Relaxed structures from a DFT study of S substituting for Ni at the metastable form of the coincidence interface of NiAl(110) with N-terminated wurtzite AlN(000-1)

They can include metastable forms and reference structures, such as a clean host or a free molecule. Learned potentials proposed many of the starting structures, and made any amorphous part.

A periodic cell (Al98N44Ni53S), relaxed in r2SCAN with the first 38 atoms held:
196
Lattice="0 8.0993 0 -11.4542 0 0 0.1889 -0.3385 24.4539" pbc="T T T"
N -10.871 3.323 20.532
N -3.589 7.029 20.545
N -6.723 7.764 20.53
N -9.821 0.411 20.607
N -1.492 1.144 20.635
N -4.625 1.876 20.607
N -7.736 2.589 20.554
N -2.55 4.084 20.575
N -5.661 4.83 20.601
N -8.753 5.549 20.598
N -0.423 6.28 20.581
Al -6.376 1.395 21.144
Al -10.5 5.042 21.148
Al -2.197 5.852 21.076
Al -5.342 6.616 21.146
Al -3.248 0.661 21.201
Al -9.485 2.189 21.177
Al -1.157 2.929 21.226
Al -7.391 4.315 21.241
Al -8.442 7.317 21.246
Al -0.1 -0.074 21.276
Al -4.289 3.638 21.269
Ni -6.408 7.71 23.436
Ni -9.312 3.598 23.514
Ni -3.569 7.716 23.55
Ni -0.73 3.635 23.642
Al -10.753 1.602 23.724
Al -7.868 1.613 23.695
Al -4.984 1.639 23.67
Al -2.144 1.629 23.71
Ni -6.478 3.649 23.66
Ni -3.63 3.664 23.713
Al -7.865 5.667 23.731
Al -5.024 5.658 23.745
Ni -9.245 7.667 23.692
Ni -0.677 7.699 23.726
Al -10.72 5.675 23.776
Al -2.141 5.668 23.79
Al -10.91 3.96 1.205
Al -8.076 3.959 1.21
Al -5.214 3.974 1.244
Al -2.336 3.975 1.236
Al -8.022 8.019 1.209
Al -5.213 8.033 1.165
Al -2.363 8.029 1.22
Ni -9.477 1.916 1.263
Ni -0.913 1.939 1.289
Ni -6.623 1.962 1.256
Ni -3.785 1.969 1.283
Ni -9.46 5.99 1.299
Ni -6.635 5.979 1.309
Ni -3.799 6.007 1.28
Ni -0.892 6 1.28
Al -10.908 8.017 1.252
Ni -0.91 3.95 3.249
Ni -9.498 3.952 3.24
Ni -6.615 8.01 3.239
Ni -3.785 8.015 3.241
Al -10.931 1.93 3.269
Al -8.057 1.93 3.269
Al -5.196 1.932 3.27
Al -2.346 1.931 3.273
Ni -6.625 3.959 3.278
Ni -3.769 3.957 3.284
Al -10.93 5.976 3.28
Al -8.056 5.98 3.299
Al -5.193 5.987 3.292
Al -2.346 5.984 3.271
Ni -9.483 8.003 3.27
Ni -0.916 8.005 3.266
Ni -9.523 1.918 5.262
Ni -6.597 1.93 5.256
Ni -3.755 1.917 5.293
Ni -0.937 1.912 5.282
Al -10.955 3.944 5.285
Al -8.076 3.945 5.267
Al -5.18 3.941 5.305
Al -2.335 3.944 5.308
Ni -6.6 5.949 5.299
Ni -9.52 5.974 5.287
Ni -3.75 5.957 5.304
Ni -0.939 5.984 5.281
Al -10.937 7.994 5.285
Al -8.044 7.986 5.274
Al -5.19 7.989 5.306
Al -2.358 7.993 5.295
Al -8.063 1.899 7.186
Ni -0.931 -0.095 7.296
Al -10.966 1.898 7.284
Al -5.183 1.902 7.31
Ni -9.519 3.919 7.293
Ni -6.631 3.923 7.288
Al -10.985 5.948 7.278
Al -8.06 5.949 7.254
Al -5.165 5.961 7.331
Ni -9.483 7.967 7.3
Ni -6.63 7.955 7.341
Al -2.347 1.906 7.393
Ni -3.754 3.921 7.354
Ni -0.957 3.914 7.353
Al -2.332 5.956 7.379
Ni -3.739 7.993 7.364
Ni -9.445 1.859 9.16
Ni -6.733 1.921 9.182
Ni -9.57 5.877 9.186
Al -5.224 -0.074 9.348
Al -10.912 3.846 9.305
Al -8.114 3.876 9.288
Al -5.277 3.95 9.32
Ni -6.611 5.961 9.294
Al -10.872 7.951 9.285
Al -8.061 -0.064 9.364
Al -2.245 -0.121 9.37
Al -2.388 3.898 9.405
Ni -0.814 1.834 9.467
Ni -3.88 1.929 9.468
Ni -0.831 5.886 9.486
Ni -3.753 5.996 9.468
S -8.186 6.191 10.868
Ni -3.665 -0.04 11.204
Ni -0.868 3.73 11.23
Ni -0.613 -0.139 11.281
Al -10.391 1.903 11.297
Al -5.792 1.983 11.299
Ni -4.03 3.86 11.299
Ni -6.827 4.379 11.252
Al -10.747 5.722 11.328
Al -2.27 5.913 11.412
Al -5.166 6.128 11.37
Al -2.423 1.96 11.525
N -9.593 2.17 13.009
N -3.18 0.782 13.094
N -6.279 1.476 13.053
N -1.218 2.913 13.115
N -10.528 5.21 13.126
N -0.122 -0.009 13.198
N -7.376 4.364 13.171
N -5.316 6.593 13.186
N -4.241 3.673 13.263
N -2.187 5.897 13.289
N -8.436 7.395 13.433
Al -7.774 2.615 13.589
Al -9.824 0.417 13.742
Al -10.886 3.423 13.668
Al -8.724 5.614 13.702
Al -3.568 7.104 13.741
Al -6.697 7.823 13.689
Al -1.432 1.149 13.813
Al -4.582 1.93 13.779
Al -2.533 4.135 13.784
Al -5.662 4.808 13.768
Al -0.445 6.37 13.804
N -7.751 2.589 15.544
N -9.864 0.446 15.648
N -10.873 3.376 15.578
N -8.775 5.524 15.625
N -3.564 7.068 15.642
N -6.642 7.795 15.622
N -1.495 1.162 15.671
N -4.6 1.889 15.651
N -2.516 4.104 15.676
N -5.648 4.827 15.658
N -0.434 6.316 15.682
Al -8.437 7.331 16.075
Al -3.238 0.713 16.25
Al -6.364 1.439 16.192
Al -9.488 2.179 16.181
Al -1.144 2.923 16.226
Al -4.272 3.652 16.223
Al -7.406 4.351 16.175
Al -10.503 5.117 16.211
Al -2.188 5.867 16.223
Al -5.318 6.593 16.204
Al -0.107 -0.022 16.254
N -8.456 7.344 18.047
N -0.121 -0.008 18.141
N -3.238 0.732 18.136
N -6.363 1.464 18.093
N -9.487 2.194 18.083
N -1.157 2.925 18.113
N -4.285 3.662 18.117
N -7.401 4.387 18.089
N -10.519 5.131 18.11
N -2.196 5.878 18.124
N -5.326 6.605 18.102
Al -6.723 7.793 18.625
Al -9.812 0.429 18.68
Al -1.489 1.176 18.727
Al -4.627 1.913 18.697
Al -7.745 2.639 18.66
Al -10.862 3.369 18.658
Al -2.543 4.108 18.679
Al -5.666 4.846 18.686
Al -8.762 5.594 18.666
Al -0.435 6.324 18.68
Al -3.588 7.065 18.658

A periodic cell (Al98N44Ni53S), relaxed in r2SCAN with the first 38 atoms held:
196
Lattice="0 8.0993 0 -11.4542 0 0 0.1889 -0.3385 24.4539" pbc="T T T"
N -10.871 3.323 20.532
N -3.589 7.029 20.545
N -6.723 7.764 20.53
N -9.821 0.411 20.607
N -1.492 1.144 20.635
N -4.625 1.876 20.607
N -7.736 2.589 20.554
N -2.55 4.084 20.575
N -5.661 4.83 20.601
N -8.753 5.549 20.598
N -0.423 6.28 20.581
Al -6.376 1.395 21.144
Al -10.5 5.042 21.148
Al -2.197 5.852 21.076
Al -5.342 6.616 21.146
Al -3.248 0.661 21.201
Al -9.485 2.189 21.177
Al -1.157 2.929 21.226
Al -7.391 4.315 21.241
Al -8.442 7.317 21.246
Al -0.1 -0.074 21.276
Al -4.289 3.638 21.269
Ni -6.408 7.71 23.436
Ni -9.312 3.598 23.514
Ni -3.569 7.716 23.55
Ni -0.73 3.635 23.642
Al -10.753 1.602 23.724
Al -7.868 1.613 23.695
Al -4.984 1.639 23.67
Al -2.144 1.629 23.71
Ni -6.478 3.649 23.66
Ni -3.63 3.664 23.713
Al -7.865 5.667 23.731
Al -5.024 5.658 23.745
Ni -9.245 7.667 23.692
Ni -0.677 7.699 23.726
Al -10.72 5.675 23.776
Al -2.141 5.668 23.79
Al -10.909 3.969 1.207
Al -8.072 3.969 1.213
Al -5.211 3.983 1.247
Al -2.332 3.984 1.239
Al -8.019 8.028 1.215
Al -5.21 8.041 1.17
Al -2.358 8.037 1.222
Ni -9.473 1.926 1.262
Ni -0.91 1.947 1.294
Ni -6.619 1.971 1.253
Ni -3.784 1.977 1.286
Ni -9.459 6 1.306
Ni -6.633 5.99 1.312
Ni -3.793 6.015 1.282
Ni -0.889 6.009 1.285
Al -10.905 8.026 1.255
Ni -9.492 3.974 3.235
Ni -3.775 8.038 3.241
Al -10.922 1.953 3.275
Al -8.045 1.952 3.275
Al -5.192 1.953 3.278
Al -2.345 1.954 3.28
Ni -6.617 3.987 3.28
Ni -3.761 3.976 3.285
Ni -0.905 3.97 3.26
Al -10.927 5.999 3.291
Al -8.054 6.004 3.307
Al -5.182 6.009 3.295
Al -2.337 6.005 3.282
Ni -9.481 8.028 3.278
Ni -6.608 8.024 3.252
Ni -0.911 8.031 3.272
Al -10.93 -0.07 5.298
Al -8.042 -0.07 5.276
Al -5.173 -0.072 5.305
Al -2.347 -0.072 5.303
Ni -0.934 1.948 5.282
Ni -9.503 1.954 5.269
Ni -6.581 1.961 5.28
Ni -3.753 1.953 5.315
Al -10.945 3.978 5.294
Al -8.067 3.978 5.259
Al -5.161 3.977 5.299
Al -2.332 3.979 5.323
Ni -9.525 6.01 5.306
Ni -6.584 5.995 5.317
Ni -3.736 5.998 5.316
Ni -0.928 6.015 5.308
Al -8.008 1.949 7.237
Ni -6.605 4.009 7.25
Al -8.058 6.005 7.238
Ni -9.464 -0.065 7.32
Ni -0.923 -0.065 7.309
Al -10.97 1.944 7.271
Ni -9.484 3.948 7.285
Al -10.956 5.989 7.319
Al -5.15 6.007 7.346
Ni -6.615 7.989 7.322
Ni -3.729 -0.048 7.366
Al -5.22 1.949 7.371
Al -2.331 1.95 7.396
Ni -3.76 3.952 7.379
Ni -0.952 3.967 7.369
Al -2.326 5.994 7.41
Ni -9.516 1.91 9.143
Al -8.066 4.036 9.208
Ni -9.454 5.964 9.219
Al -8.043 -0.066 9.335
Al -5.195 -0.075 9.309
Al -10.893 3.938 9.298
Al -5.285 4.009 9.313
Ni -6.698 6.038 9.305
Al -10.854 7.965 9.311
Al -2.235 -0.104 9.387
Al -2.373 3.954 9.44
Ni -0.811 1.887 9.476
Ni -3.825 1.953 9.453
Ni -0.774 5.928 9.541
Ni -3.786 6.023 9.495
S -7.898 2.178 10.627
Ni -3.709 0.008 11.2
Ni -0.807 3.796 11.249
Ni -6.885 4.375 11.231
Ni -0.622 -0.082 11.285
Al -10.51 1.924 11.343
Al -5.664 1.87 11.276
Ni -4.088 3.816 11.291
Al -10.562 5.804 11.341
Al -5.344 6.191 11.349
Ni -8.207 6.652 11.267
Al -2.298 5.948 11.401
Al -2.386 1.995 11.537
N -3.191 0.776 13.11
N -6.261 1.462 13.067
N -9.65 2.145 13.059
N -1.24 2.898 13.112
N -10.562 5.178 13.145
N -8.431 7.32 13.105
N -0.137 -0.043 13.203
N -7.397 4.364 13.159
N -5.313 6.585 13.195
N -4.257 3.662 13.261
N -2.211 5.886 13.276
Al -7.788 2.601 13.552
Al -6.697 7.805 13.637
Al -9.826 0.368 13.683
Al -10.917 3.403 13.698
Al -5.674 4.8 13.745
Al -8.75 5.562 13.685
Al -3.58 7.099 13.737
Al -1.443 1.126 13.813
Al -4.584 1.923 13.795
Al -2.557 4.129 13.777
Al -0.474 6.338 13.796
N -7.761 2.586 15.523
N -9.825 0.39 15.594
N -10.882 3.359 15.597
N -5.66 4.817 15.645
N -8.783 5.545 15.599
N -3.578 7.06 15.642
N -6.703 7.777 15.572
N -1.491 1.147 15.671
N -4.609 1.874 15.664
N -2.527 4.092 15.672
N -0.449 6.299 15.677
Al -0.098 -0.042 16.231
Al -6.382 1.426 16.167
Al -9.488 2.15 16.153
Al -1.157 2.911 16.232
Al -4.285 3.644 16.222
Al -7.414 4.344 16.157
Al -10.514 5.108 16.205
Al -2.203 5.857 16.223
Al -5.339 6.586 16.178
Al -8.443 7.308 16.165
Al -3.24 0.701 16.251
N -0.116 -0.016 18.124
N -3.241 0.726 18.135
N -6.373 1.451 18.075
N -9.491 2.174 18.063
N -1.164 2.919 18.115
N -4.294 3.66 18.115
N -7.412 4.38 18.076
N -10.518 5.124 18.104
N -2.202 5.873 18.123
N -5.338 6.604 18.084
N -8.459 7.332 18.075
Al -6.72 7.79 18.638
Al -9.821 0.425 18.693
Al -1.491 1.168 18.726
Al -4.633 1.908 18.692
Al -7.751 2.63 18.652
Al -10.865 3.359 18.652
Al -2.549 4.102 18.682
Al -5.674 4.844 18.682
Al -8.767 5.577 18.681
Al -0.438 6.318 18.677
Al -3.596 7.059 18.656

A periodic cell (Al98N44Ni53S), relaxed in r2SCAN with the first 38 atoms held:
196
Lattice="0 8.0993 0 -11.4542 0 0 0.1889 -0.3385 24.4539" pbc="T T T"
N -10.871 3.323 20.532
N -3.589 7.029 20.545
N -6.723 7.764 20.53
N -9.821 0.411 20.607
N -1.492 1.144 20.635
N -4.625 1.876 20.607
N -7.736 2.589 20.554
N -2.55 4.084 20.575
N -5.661 4.83 20.601
N -8.753 5.549 20.598
N -0.423 6.28 20.581
Al -6.376 1.395 21.144
Al -10.5 5.042 21.148
Al -2.197 5.852 21.076
Al -5.342 6.616 21.146
Al -3.248 0.661 21.201
Al -9.485 2.189 21.177
Al -1.157 2.929 21.226
Al -7.391 4.315 21.241
Al -8.442 7.317 21.246
Al -0.1 -0.074 21.276
Al -4.289 3.638 21.269
Ni -6.408 7.71 23.436
Ni -9.312 3.598 23.514
Ni -3.569 7.716 23.55
Ni -0.73 3.635 23.642
Al -10.753 1.602 23.724
Al -7.868 1.613 23.695
Al -4.984 1.639 23.67
Al -2.144 1.629 23.71
Ni -6.478 3.649 23.66
Ni -3.63 3.664 23.713
Al -7.865 5.667 23.731
Al -5.024 5.658 23.745
Ni -9.245 7.667 23.692
Ni -0.677 7.699 23.726
Al -10.72 5.675 23.776
Al -2.141 5.668 23.79
Al -10.928 3.977 1.208
Al -8.091 3.976 1.206
Al -5.232 3.992 1.242
Al -2.354 3.993 1.236
Al -8.036 8.037 1.209
Al -5.231 8.049 1.162
Al -2.38 8.045 1.217
Ni -9.49 1.932 1.256
Ni -6.636 1.98 1.262
Ni -3.809 1.985 1.279
Ni -0.93 1.957 1.274
Ni -9.476 6.009 1.306
Ni -6.652 5.998 1.308
Ni -3.813 6.023 1.279
Ni -0.907 6.016 1.285
Al -10.925 8.034 1.256
Ni -3.823 -0.043 3.232
Ni -9.515 3.994 3.231
Ni -0.948 3.993 3.245
Ni -6.64 8.046 3.243
Al -10.961 1.972 3.259
Al -8.076 1.972 3.267
Al -5.23 1.974 3.28
Al -2.39 1.974 3.261
Ni -6.653 4.003 3.281
Ni -3.813 3.998 3.278
Al -10.962 6.021 3.289
Al -8.084 6.024 3.301
Al -5.22 6.029 3.29
Al -2.382 6.025 3.28
Ni -9.502 8.048 3.268
Ni -0.96 8.047 3.263
Ni -9.54 1.985 5.24
Ni -1.005 1.982 5.243
Al -10.98 -0.041 5.257
Al -8.08 -0.038 5.285
Al -5.233 -0.039 5.321
Al -2.426 -0.041 5.283
Ni -6.635 1.997 5.285
Ni -3.815 1.989 5.31
Al -10.991 4.014 5.25
Al -8.108 4.013 5.273
Al -5.229 4.009 5.319
Al -2.405 4.012 5.29
Ni -9.543 6.045 5.298
Ni -6.637 6.022 5.291
Ni -3.82 6.028 5.322
Ni -1.001 6.044 5.323
Ni -0.998 -0.035 7.244
Al -11.047 1.986 7.2
Al -8.094 1.995 7.22
Ni -9.56 -0.026 7.291
Ni -9.588 4.002 7.265
Ni -6.683 4.03 7.315
Ni -1.014 4.039 7.275
Al -11.016 6.037 7.272
Al -8.105 6.053 7.259
Ni -6.667 -0.033 7.353
Ni -3.807 0.003 7.398
Al -5.269 1.998 7.373
Al -2.383 1.997 7.387
Ni -3.819 4.001 7.377
Al -2.409 6.046 7.399
Al -5.235 6.054 7.369
Ni -9.536 1.981 9.085
Al -10.99 -0.06 9.201
Al -11.018 3.96 9.206
Ni -9.563 6.054 9.201
Al -8.216 4.118 9.279
Ni -6.76 6.057 9.318
Al -8.141 -0.029 9.374
Al -5.323 -0.006 9.401
Al -2.28 -0.022 9.351
Ni -6.906 2.07 9.39
Al -5.358 4.044 9.362
Al -2.451 4.001 9.386
Ni -3.922 1.995 9.477
Ni -0.815 5.958 9.515
Ni -3.85 6.066 9.494
S -11.14 1.924 10.653
Ni -0.655 -0.15 11.248
Ni -3.666 0.007 11.183
Ni -0.921 3.791 11.158
Al -8.758 2.312 11.273
Ni -4.049 3.902 11.302
Ni -6.968 4.151 11.258
Al -10.569 5.837 11.32
Ni -8.185 6.659 11.264
Al -5.708 1.96 11.376
Al -2.282 5.97 11.402
Al -5.374 6.186 11.354
Al -2.532 2.027 11.608
N -3.159 0.776 13.135
N -6.211 1.456 13.145
N -9.312 2.169 13.072
N -1.201 2.886 13.087
N -10.511 5.149 13.096
N -8.374 7.299 13.101
N -0.066 -0.049 13.184
N -7.316 4.368 13.211
N -5.278 6.579 13.203
N -4.203 3.647 13.273
N -2.17 5.891 13.283
Al -9.748 0.391 13.616
Al -10.816 3.341 13.582
Al -8.706 5.549 13.682
Al -3.543 7.098 13.74
Al -6.655 7.789 13.667
Al -1.38 1.114 13.786
Al -4.526 1.911 13.843
Al -7.61 2.635 13.765
Al -2.489 4.126 13.781
Al -5.597 4.813 13.772
Al -0.416 6.334 13.783
N -10.821 3.332 15.527
N -9.774 0.401 15.558
N -7.679 2.599 15.645
N -8.741 5.541 15.598
N -3.538 7.059 15.646
N -6.662 7.776 15.596
N -1.442 1.137 15.654
N -4.56 1.873 15.699
N -2.48 4.087 15.673
N -5.608 4.82 15.666
N -0.399 6.285 15.665
Al -0.045 -0.048 16.207
Al -6.32 1.411 16.224
Al -9.445 2.146 16.159
Al -1.1 2.9 16.203
Al -4.234 3.646 16.241
Al -7.362 4.372 16.204
Al -10.475 5.083 16.18
Al -2.156 5.854 16.216
Al -5.293 6.589 16.195
Al -8.415 7.311 16.16
Al -3.183 0.696 16.256
N -0.087 -0.021 18.11
N -3.208 0.723 18.139
N -6.34 1.444 18.11
N -9.471 2.173 18.066
N -1.132 2.914 18.096
N -4.265 3.659 18.127
N -7.385 4.392 18.103
N -10.495 5.113 18.088
N -2.175 5.87 18.119
N -5.311 6.604 18.094
N -8.441 7.334 18.072
Al -6.701 7.783 18.647
Al -9.802 0.425 18.694
Al -1.46 1.165 18.721
Al -4.601 1.905 18.703
Al -7.729 2.631 18.655
Al -10.844 3.356 18.654
Al -2.519 4.099 18.679
Al -5.645 4.846 18.694
Al -8.754 5.579 18.684
Al -0.414 6.314 18.67
Al -3.568 7.058 18.658

A periodic cell (Al98N44Ni53S), relaxed in r2SCAN with the first 38 atoms held:
196
Lattice="0 8.0993 0 -11.4542 0 0 0.1889 -0.3385 24.4539" pbc="T T T"
N -10.871 3.323 20.532
N -3.589 7.029 20.545
N -6.723 7.764 20.53
N -9.821 0.411 20.607
N -1.492 1.144 20.635
N -4.625 1.876 20.607
N -7.736 2.589 20.554
N -2.55 4.084 20.575
N -5.661 4.83 20.601
N -8.753 5.549 20.598
N -0.423 6.28 20.581
Al -6.376 1.395 21.144
Al -10.5 5.042 21.148
Al -2.197 5.852 21.076
Al -5.342 6.616 21.146
Al -3.248 0.661 21.201
Al -9.485 2.189 21.177
Al -1.157 2.929 21.226
Al -7.391 4.315 21.241
Al -8.442 7.317 21.246
Al -0.1 -0.074 21.276
Al -4.289 3.638 21.269
Ni -6.408 7.71 23.436
Ni -9.312 3.598 23.514
Ni -3.569 7.716 23.55
Ni -0.73 3.635 23.642
Al -10.753 1.602 23.724
Al -7.868 1.613 23.695
Al -4.984 1.639 23.67
Al -2.144 1.629 23.71
Ni -6.478 3.649 23.66
Ni -3.63 3.664 23.713
Al -7.865 5.667 23.731
Al -5.024 5.658 23.745
Ni -9.245 7.667 23.692
Ni -0.677 7.699 23.726
Al -10.72 5.675 23.776
Al -2.141 5.668 23.79
Al -10.905 3.971 1.206
Al -8.071 3.97 1.213
Al -5.207 3.984 1.246
Al -2.331 3.985 1.238
Al -8.018 8.029 1.213
Al -5.205 8.042 1.168
Al -2.356 8.039 1.22
Ni -9.473 1.928 1.257
Ni -0.904 1.949 1.287
Ni -6.619 1.972 1.251
Ni -3.778 1.978 1.287
Ni -9.455 6.002 1.303
Ni -6.628 5.991 1.314
Ni -3.792 6.017 1.283
Ni -0.888 6.009 1.283
Al -10.901 8.026 1.253
Ni -9.491 3.983 3.239
Ni -6.603 8.035 3.241
Ni -3.766 8.042 3.244
Al -10.92 1.955 3.273
Al -8.055 1.954 3.271
Al -5.186 1.956 3.269
Al -2.322 1.956 3.276
Ni -6.613 3.982 3.273
Ni -3.754 3.977 3.29
Ni -0.9 3.976 3.253
Al -10.924 6.001 3.286
Al -8.044 6.005 3.306
Al -5.179 6.011 3.299
Al -2.336 6.007 3.28
Ni -9.479 8.02 3.28
Ni -0.906 8.029 3.263
Ni -6.591 1.96 5.248
Al -10.932 -0.066 5.287
Al -8.035 -0.07 5.268
Al -5.165 -0.073 5.304
Al -2.33 -0.07 5.303
Ni -9.523 1.955 5.279
Ni -3.721 1.954 5.275
Ni -0.91 1.954 5.308
Al -10.947 3.981 5.285
Al -8.057 3.979 5.255
Al -5.159 3.98 5.306
Al -2.317 3.981 5.324
Ni -9.516 6.008 5.31
Ni -6.571 5.996 5.318
Ni -3.728 5.997 5.326
Ni -0.927 6.018 5.295
Al -8.089 1.954 7.212
Al -8.028 6.01 7.237
Ni -9.485 -0.099 7.294
Ni -6.619 -0.076 7.316
Ni -0.895 -0.036 7.314
Al -5.123 1.951 7.259
Ni -9.502 4.013 7.26
Ni -6.617 3.96 7.272
Al -10.969 6 7.308
Ni -3.695 -0.071 7.366
Al -10.892 1.952 7.355
Al -2.32 1.957 7.404
Ni -3.728 3.982 7.38
Ni -0.925 3.952 7.376
Al -5.161 6.012 7.359
Al -2.304 5.999 7.414
Ni -6.587 1.907 9.073
Al -8.077 4.039 9.204
Ni -9.45 5.984 9.208
Al -10.849 -0.107 9.285
Al -8.061 -0.051 9.302
Al -5.194 -0.063 9.335
Al -10.875 3.947 9.276
Al -5.291 4.039 9.333
Ni -6.706 6.048 9.325
Al -2.227 -0.084 9.388
Ni -0.81 1.904 9.486
Ni -3.857 1.98 9.462
Al -2.369 3.966 9.452
Ni -0.776 5.941 9.524
Ni -3.784 6.039 9.509
S -8.162 2.186 10.607
Ni -3.655 0.012 11.219
Ni -0.728 3.788 11.226
Ni -0.575 -0.053 11.268
Al -10.456 1.928 11.309
Al -5.725 1.984 11.309
Ni -4.079 3.862 11.308
Ni -6.951 4.501 11.275
Al -10.566 5.827 11.334
Ni -8.244 6.714 11.267
Al -2.263 5.959 11.404
Al -5.326 6.213 11.36
Al -2.392 2.038 11.542
N -3.201 0.772 13.116
N -6.28 1.472 13.062
N -9.65 2.145 13.074
N -1.256 2.893 13.102
N -10.573 5.173 13.133
N -8.442 7.324 13.117
N -0.145 -0.05 13.209
N -7.406 4.364 13.177
N -5.32 6.588 13.208
N -4.267 3.659 13.267
N -2.214 5.881 13.279
Al -7.801 2.604 13.575
Al -6.707 7.808 13.64
Al -9.84 0.371 13.687
Al -10.928 3.395 13.689
Al -8.763 5.564 13.687
Al -3.583 7.095 13.742
Al -1.452 1.121 13.809
Al -4.59 1.915 13.796
Al -2.562 4.125 13.78
Al -5.679 4.803 13.752
Al -0.479 6.335 13.8
N -7.766 2.587 15.533
N -9.832 0.39 15.599
N -10.89 3.359 15.593
N -5.666 4.817 15.65
N -8.792 5.545 15.601
N -3.581 7.057 15.646
N -6.709 7.78 15.574
N -1.497 1.146 15.67
N -4.617 1.872 15.664
N -2.533 4.09 15.673
N -0.454 6.295 15.68
Al -0.104 -0.043 16.232
Al -6.388 1.426 16.175
Al -9.497 2.15 16.155
Al -1.163 2.908 16.231
Al -4.291 3.642 16.223
Al -7.42 4.347 16.161
Al -10.521 5.105 16.207
Al -2.207 5.854 16.226
Al -5.344 6.587 16.18
Al -8.45 7.309 16.166
Al -3.244 0.7 16.251
N -0.12 -0.016 18.125
N -3.244 0.726 18.136
N -6.376 1.451 18.079
N -9.495 2.175 18.064
N -1.167 2.918 18.115
N -4.297 3.659 18.116
N -7.415 4.381 18.078
N -10.521 5.123 18.105
N -2.205 5.871 18.125
N -5.342 6.604 18.085
N -8.462 7.332 18.076
Al -6.723 7.789 18.64
Al -9.824 0.425 18.693
Al -1.494 1.167 18.726
Al -4.635 1.907 18.694
Al -7.755 2.63 18.653
Al -10.869 3.359 18.654
Al -2.552 4.101 18.682
Al -5.677 4.844 18.683
Al -8.771 5.577 18.682
Al -0.441 6.317 18.677
Al -3.598 7.059 18.656
